Relaxed crystal structures

CsTh2Se6 (Immm), relaxed in r2SCAN:
{"group": "Immm", "cell": {"a": 4.263, "b": 5.581, "c": 23.666}, "sites": [["Cs", "2c", 0.5, 0.5, 0], ["Th", "4j", 0.5, 0, 0.1819], ["Se", "4i", 0, 0, 0.2701], ["Se", "8l", 0, 0.2446, 0.1127]]}

CsU2Se6 (Immm), relaxed in r2SCAN:
{"group": "Immm", "cell": {"a": 4.134, "b": 5.541, "c": 23.518}, "sites": [["Cs", "2c", 0.5, 0.5, 0], ["U", "4j", 0.5, 0, 0.1837], ["Se", "4i", 0, 0, 0.27], ["Se", "8l", 0, 0.2414, 0.1144]]}

CsNp2Se6 (Immm), relaxed in r2SCAN:
{"group": "Immm", "cell": {"a": 4.22, "b": 5.752, "c": 22.987}, "sites": [["Cs", "2c", 0.5, 0.5, 0], ["Np", "4j", 0.5, 0, 0.1886], ["Se", "4i", 0, 0, 0.276], ["Se", "8l", 0, 0.2057, 0.1117]]}

CsHf2Se6 (Immm), relaxed in r2SCAN:
{"group": "Immm", "cell": {"a": 3.802, "b": 5.381, "c": 23.274}, "sites": [["Cs", "2c", 0.5, 0.5, 0], ["Hf", "4j", 0.5, 0, 0.1848], ["Se", "4i", 0, 0, 0.2683], ["Se", "8l", 0, 0.2442, 0.1193]]}

CsZr2Se6 (Immm), relaxed in r2SCAN:
{"group": "Immm", "cell": {"a": 3.838, "b": 5.386, "c": 23.34}, "sites": [["Cs", "2c", 0.5, 0.5, 0], ["Zr", "4j", 0.5, 0, 0.1845], ["Se", "4i", 0, 0, 0.2687], ["Se", "8l", 0, 0.2438, 0.1185]]}

CsZr2Se6 (Immm), relaxed in r2SCAN:
{"group": "Immm", "cell": {"a": 3.821, "b": 5.361, "c": 23.774}, "sites": [["Cs", "2b", 0.5, 0, 0], ["Zr", "4j", 0.5, 0, 0.1858], ["Se", "4i", 0, 0, 0.2686], ["Se", "8l", 0, 0.2466, 0.1203]]}

CsZr2Se6 (Immm), relaxed in PBEsol:
{"group": "Immm", "cell": {"a": 3.761, "b": 5.317, "c": 23.376}, "sites": [["Cs", "2b", 0.5, 0, 0], ["Zr", "4j", 0.5, 0, 0.1852], ["Se", "4i", 0, 0, 0.2697], ["Se", "8l", 0, 0.2486, 0.1198]]}

CsSc2Se6 (Immm), relaxed in r2SCAN:
{"group": "Immm", "cell": {"a": 3.8, "b": 5.534, "c": 24.275}, "sites": [["Cs", "2b", 0.5, 0, 0], ["Sc", "4j", 0.5, 0, 0.1931], ["Se", "4i", 0, 0, 0.2702], ["Se", "8l", 0, 0.2123, 0.1193]]}
